Relaxed structures from a DFT study of these cases:
- pentakis(dimethylamido)tantalum adsorbed on methylated amorphous SiO2 (a model of SiOCH), with 2.8 Si-CH3 and 1.4 OH per nm²
- the reaction O-H* + Ta(NMe2)5 → O-Ta(NMe2)4* + HNMe2 (Ta(NMe2)5 = pentakis(dimethylamido)tantalum) on methylated amorphous SiO2 (a model of SiOCH), with 2.8 Si-CH3 and 1.4 OH per nm²

They can include metastable forms and reference structures, such as a clean host or a free molecule. Learned potentials proposed many of the starting structures, and made any amorphous part.

A slab (C12H43N4O56Si29Ta), relaxed in r2SCAN+rVV10 with the first 34 atoms held:
145
Lattice="12.0481 0 0 -0.1842 12.0409 0 0 0 32.5" pbc="T T F"
H 6.495 8.504 6
H 1.397 2.37 6.221
H 5.891 4.253 6.189
H 11.44 11.547 6.236
O 0.269 11.59 6.618
O 0.771 2.226 6.933
O 8.161 3.645 7.092
H 10.634 4.226 7.212
Si 6.606 3.958 7.436
Si 6.571 8.685 7.449
Si 0.771 0.764 7.654
O 7.192 10.182 7.744
H 2.94 4.14 7.884
Si 9.444 3.98 8.027
O 5.941 2.668 8.148
O 7.549 7.546 8.092
O 5.076 8.57 8.086
O 2.237 0.405 8.21
O 6.488 5.182 8.481
O 9.145 0.083 8.704
O 11.695 0.874 8.784
O 9.067 5.368 8.81
O 3.884 10.753 8.875
O 9.703 2.679 8.951
Si 7.654 6.183 8.968
Si 7.948 10.878 9
Si 3.326 0.06 9.346
Si 10.2 1.178 9.301
Si 4.285 9.267 9.312
O 8.806 9.659 9.647
O 2.968 8.441 9.835
O 6.863 11.426 10.101
O 5.329 9.28 10.562
O 2.308 11.819 10.685
Si 3.017 4.299 9.33
O 3.015 5.894 9.469
O 4.475 1.162 9.662
Si 5.37 2.513 9.674
O 4.383 3.743 9.991
O 1.796 3.609 10.147
O 7.304 6.462 10.515
Si 2.846 7.024 10.58
O 6.535 2.622 10.822
O 10.325 1.087 10.904
Si 9.197 9.481 11.214
O 1.403 6.798 11.288
O 11.724 3.257 11.543
O 10.672 10.037 11.476
O 4.129 7.033 11.587
Si 1.294 3.32 11.662
O 9.019 7.965 11.72
Si 7.089 11.467 11.715
Si 10.471 2.323 11.94
O 9.043 3.148 11.887
Si 7.675 7.088 11.949
Si 4.967 8.399 11.917
Si 7.582 2.404 12.049
Si 2.002 0.301 12.126
O 7.942 0.84 12.064
O 8.16 10.339 12.098
O 1.977 1.936 12.196
O 0.31 11.848 12.328
O 6.406 7.956 12.513
O 1.677 4.581 12.641
O 5.854 11.285 12.743
Si 1.147 6.128 12.75
Si 11.429 10.618 12.779
O 3.983 9.25 12.873
O 7.998 5.955 13.029
O 0.285 9.367 13.261
O 2.733 11.618 13.25
O 10.778 1.813 13.427
O 11.685 6.139 13.352
O 7.081 2.735 13.558
O 1.919 7.175 13.744
H 9.231 3.884 13.765
Si 3.349 10.287 13.95
O 10.401 11.238 13.88
Si 1.125 8.491 14.333
Si 5.963 11.234 14.408
Si 10.366 0.697 14.536
H 7.057 9.089 14.522
O 9.177 4.29 14.64
Si 8.493 5.774 14.571
H 1.187 1.488 14.782
H 8.257 10.351 14.77
O 8.811 1.012 14.858
Si 7.408 1.845 14.928
Si 11.282 6.507 14.926
O 9.69 6.828 14.946
O 2.26 9.503 14.875
O 4.516 10.731 14.949
O 6.263 0.698 14.966
H 1.864 3.112 14.979
C 7.237 10.053 14.998
H 2.892 1.698 15.226
C 1.872 2.087 15.376
H 6.226 5.436 15.429
O 0.038 7.885 15.368
C 7.084 6.046 15.718
H 6.782 7.095 15.671
O 11.287 0.823 15.826
H 11.472 4.193 15.772
H 0.867 5.16 16.12
C 11.824 5.179 16.075
H 7.134 9.928 16.078
C 7.259 2.758 16.513
H 6.327 3.32 16.571
H 9.963 10.774 16.558
H 8.095 3.427 16.695
N 1.5 2.057 16.778
H 7.341 5.82 16.753
H 2.492 3.9 17.085
H 11.462 5.385 17.085
H 2.77 10.458 17.129
H 3.022 0.183 17.225
H 8.449 11.425 17.218
H 7.238 2.002 17.303
H 3.459 2.475 17.453
C 2.438 2.886 17.51
C 9.442 11.034 17.48
Ta 0.066 0.841 17.616
C 2.508 11.326 17.74
H 0.832 9.269 17.812
H 9.282 10.097 18.036
N 1.069 11.36 17.994
H 10.822 3.26 18.265
N 10.194 11.987 18.275
C 0.649 10.071 18.537
H 2.163 2.963 18.56
H 3.054 11.241 18.69
H 11.642 10.085 18.792
C 11.354 3.166 19.219
N 0.082 1.946 19.251
H -0.054 4.053 19.33
H 8.664 0.424 19.42
H 1.23 9.839 19.44
C 9.709 0.1 19.55
H 10.602 3.187 20.02
H 9.488 11.186 20.1
H 10.22 0.828 20.175
H 1.343 0.819 20.477
C 0.755 1.735 20.513
H 1.428 2.571 20.75
H 0.036 1.655 21.341

A slab (C12H43N4O56Si29Ta), relaxed in r2SCAN+rVV10 with the first 34 atoms held:
145
Lattice="12.0481 0 0 -0.1842 12.0409 0 0 0 32.5" pbc="T T F"
H 6.495 8.504 6
H 1.397 2.37 6.221
H 5.891 4.253 6.189
H 11.44 11.547 6.236
O 0.269 11.59 6.618
O 0.771 2.226 6.933
O 8.161 3.645 7.092
H 10.634 4.226 7.212
Si 6.606 3.958 7.436
Si 6.571 8.685 7.449
Si 0.771 0.764 7.654
O 7.192 10.182 7.744
H 2.94 4.14 7.884
Si 9.444 3.98 8.027
O 5.941 2.668 8.148
O 7.549 7.546 8.092
O 5.076 8.57 8.086
O 2.237 0.405 8.21
O 6.488 5.182 8.481
O 9.145 0.083 8.704
O 11.695 0.874 8.784
O 9.067 5.368 8.81
O 3.884 10.753 8.875
O 9.703 2.679 8.951
Si 7.654 6.183 8.968
Si 7.948 10.878 9
Si 3.326 0.06 9.346
Si 10.2 1.178 9.301
Si 4.285 9.267 9.312
O 8.806 9.659 9.647
O 2.968 8.441 9.835
O 6.863 11.426 10.101
O 5.329 9.28 10.562
O 2.308 11.819 10.685
Si 3.017 4.299 9.33
O 3.017 5.894 9.467
O 4.474 1.163 9.662
Si 5.37 2.514 9.673
O 4.384 3.744 9.991
O 1.799 3.606 10.148
O 7.304 6.464 10.514
Si 2.847 7.023 10.579
O 6.536 2.625 10.818
O 10.326 1.087 10.903
Si 9.195 9.484 11.216
O 1.405 6.787 11.287
O 11.727 3.258 11.54
O 10.667 10.044 11.487
O 4.131 7.033 11.585
Si 1.297 3.317 11.662
O 9.018 7.967 11.72
Si 7.089 11.47 11.715
Si 10.47 2.326 11.936
O 9.044 3.153 11.878
Si 7.674 7.09 11.949
Si 4.969 8.399 11.916
Si 7.583 2.409 12.044
Si 2.002 0.298 12.128
O 7.941 0.844 12.06
O 8.158 10.341 12.099
O 1.974 1.932 12.202
O 0.312 11.841 12.333
O 6.407 7.96 12.515
O 1.685 4.573 12.645
O 5.855 11.289 12.744
Si 1.155 6.118 12.752
Si 11.428 10.617 12.791
O 3.985 9.252 12.869
O 7.994 5.958 13.03
O 0.275 9.357 13.266
O 2.736 11.621 13.255
O 10.773 1.815 13.421
O 11.696 6.122 13.361
O 7.08 2.745 13.55
O 1.927 7.17 13.739
H 9.231 3.892 13.768
Si 3.353 10.286 13.948
O 10.413 11.243 13.903
Si 1.13 8.484 14.329
Si 5.961 11.246 14.408
Si 10.365 0.709 14.542
O 9.17 4.297 14.644
Si 8.494 5.784 14.571
H 7.061 9.103 14.574
O 8.801 1.01 14.845
H 8.262 10.375 14.756
H 1.043 1.95 14.855
Si 7.403 1.854 14.92
Si 11.285 6.5 14.929
O 9.696 6.838 14.935
O 2.26 9.502 14.866
O 4.519 10.73 14.949
O 6.25 0.713 14.96
C 7.247 10.084 15.014
H 2.768 1.65 15.175
H 6.221 5.495 15.434
O 0.055 7.869 15.37
C 1.861 2.153 15.542
H 2.071 3.232 15.517
C 7.099 6.07 15.73
H 6.831 7.129 15.713
O 11.273 0.894 15.829
H 11.443 4.193 15.805
C 11.785 5.182 16.108
H 7.164 9.994 16.1
H 0.825 5.167 16.21
C 7.251 2.773 16.501
H 6.358 3.398 16.517
H 9.868 9.677 16.603
H 8.122 3.386 16.717
H 7.359 5.809 16.756
H 2.675 11.59 16.831
N 1.522 1.717 16.88
H 11.367 5.406 17.093
H 8.479 11.635 17.103
H 7.141 2.024 17.289
H 11.405 9.47 17.443
H 2.59 9.925 17.405
H 3.558 1.735 17.476
Ta 0.025 0.543 17.613
C 10.389 9.843 17.558
C 2.483 10.974 17.705
C 2.578 2.112 17.8
H 2.654 3.208 17.852
N 10.391 11.244 17.931
C 9.026 11.727 18.051
H 0.148 3.492 18.223
N 1.157 11.224 18.247
H 9.192 0.738 18.342
H 9.872 9.233 18.315
H 3.257 11.182 18.459
H 2.385 1.737 18.808
H 8.471 11.15 18.807
N 11.53 1.715 19.117
C 11.712 3.156 19.137
H 1.065 9.311 19.143
H 10.745 3.671 19.227
C 0.937 10.371 19.404
H -0.066 10.503 19.804
H 0.28 3.462 19.994
H 1.665 10.601 20.194
H 10.762 0.186 20.338
C 10.958 1.256 20.372
H 10.012 1.774 20.582
H 11.638 1.464 21.208

A slab (C14H50N5O56Si29Ta), relaxed in r2SCAN+rVV10 with the first 34 atoms held:
155
Lattice="12.0481 0 0 -0.1842 12.0409 0 0 0 32.5" pbc="T T F"
H 6.495 8.504 6
H 1.397 2.37 6.221
H 5.891 4.253 6.189
H 11.44 11.547 6.236
O 0.269 11.59 6.618
O 0.771 2.226 6.933
O 8.161 3.645 7.092
H 10.634 4.226 7.212
Si 6.606 3.958 7.436
Si 6.571 8.685 7.449
Si 0.771 0.764 7.654
O 7.192 10.182 7.744
H 2.94 4.14 7.884
Si 9.444 3.98 8.027
O 5.941 2.668 8.148
O 7.549 7.546 8.092
O 5.076 8.57 8.086
O 2.237 0.405 8.21
O 6.488 5.182 8.481
O 9.145 0.083 8.704
O 11.695 0.874 8.784
O 9.067 5.368 8.81
O 3.884 10.753 8.875
O 9.703 2.679 8.951
Si 7.654 6.183 8.968
Si 7.948 10.878 9
Si 3.326 0.06 9.346
Si 10.2 1.178 9.301
Si 4.285 9.267 9.312
O 8.806 9.659 9.647
O 2.968 8.441 9.835
O 6.863 11.426 10.101
O 5.329 9.28 10.562
O 2.308 11.819 10.685
Si 3.015 4.297 9.329
O 3.012 5.892 9.462
O 4.472 1.164 9.661
Si 5.365 2.515 9.669
O 4.384 3.747 9.989
O 1.804 3.594 10.146
O 7.307 6.463 10.517
Si 2.849 7.021 10.575
O 6.529 2.626 10.812
O 10.323 1.09 10.903
Si 9.2 9.484 11.215
O 1.404 6.788 11.278
O 11.724 3.266 11.527
O 10.675 10.033 11.497
O 4.135 7.027 11.578
Si 1.295 3.312 11.661
O 9.017 7.969 11.72
Si 7.093 11.471 11.714
Si 10.459 2.346 11.916
O 9.03 3.166 11.854
Si 4.967 8.397 11.915
Si 7.576 2.414 12.036
Si 7.674 7.091 11.952
Si 2.003 0.292 12.134
O 7.935 0.85 12.058
O 8.17 10.35 12.098
O 1.963 1.927 12.213
O 0.314 11.831 12.337
O 6.406 7.962 12.518
O 1.687 4.571 12.637
Si 1.156 6.117 12.741
O 5.862 11.273 12.743
Si 11.423 10.618 12.804
O 3.971 9.243 12.862
O 8.003 5.966 13.038
O 11.697 6.12 13.346
O 0.252 9.362 13.322
O 2.734 11.61 13.261
O 10.743 1.847 13.407
O 7.072 2.754 13.541
O 1.93 7.171 13.724
H 9.221 3.88 13.758
O 10.399 11.266 13.899
Si 3.352 10.272 13.954
Si 1.133 8.467 14.347
Si 5.965 11.247 14.406
Si 10.334 0.738 14.512
O 9.159 4.276 14.637
Si 8.501 5.771 14.578
H 7.08 9.12 14.691
H 8.281 10.405 14.729
O 8.768 1.001 14.831
O 6.216 0.725 14.939
Si 7.377 1.859 14.91
Si 11.305 6.453 14.93
O 2.267 9.486 14.885
O 4.536 10.698 14.941
O 9.718 6.8 14.959
C 7.278 10.133 15.046
H 6.231 5.468 15.443
O 0.078 7.815 15.389
H 1.895 1.562 15.615
H 11.467 4.118 15.716
C 7.102 6.058 15.733
H 6.818 7.112 15.7
O 11.264 1.022 15.778
C 11.833 5.09 16.045
H 3.397 0.773 16.145
H 0.877 5.057 16.093
H 7.236 10.127 16.139
H 1.691 11.911 16.128
C 2.317 0.847 16.335
H 10.659 10.203 16.305
C 7.236 2.764 16.5
H 6.33 3.369 16.54
H 11.387 0.426 16.566
H 8.098 3.393 16.706
H 7.361 5.816 16.764
H 0.291 10.003 16.832
H 11.469 5.268 17.059
C 11.321 10.168 17.179
H 7.158 2.006 17.284
H 2.426 3.298 17.275
H 3.9 10.289 17.4
H 9.2 11.71 17.5
N 2.026 1.272 17.694
H 11.594 2.407 17.848
H 11.021 9.301 17.781
H 3.802 2.396 17.918
N 11.243 11.414 17.942
C 2.708 2.51 17.99
H 2.101 8.711 18.055
H 3.872 11.928 18.074
C 3.634 10.886 18.281
C 9.868 11.665 18.371
N 2.233 10.735 18.616
H 0.235 3.71 18.825
H 9.984 0.572 18.902
C 11.686 2.788 18.866
C 1.965 9.344 18.943
Ta 0.984 0.091 18.957
H 2.47 2.854 18.997
H 9.502 10.865 19.028
H 4.274 10.545 19.11
H 10.682 3.07 19.219
H 0.943 9.212 19.3
H 2.646 8.968 19.72
N 0.231 1.805 19.759
N 0.733 11.404 20.85
H 0.965 3.321 21.026
H 10.727 11.829 21.039
C 0.394 2.382 21.075
H 2.759 10.93 21.103
H 11.472 2.628 21.531
C 11.551 11.413 21.62
H 0.924 1.697 21.734
C 1.834 10.962 21.677
H 11.279 10.391 21.919
H 1.646 9.961 22.092
H 1.988 11.636 22.534
H 11.639 12.006 22.543
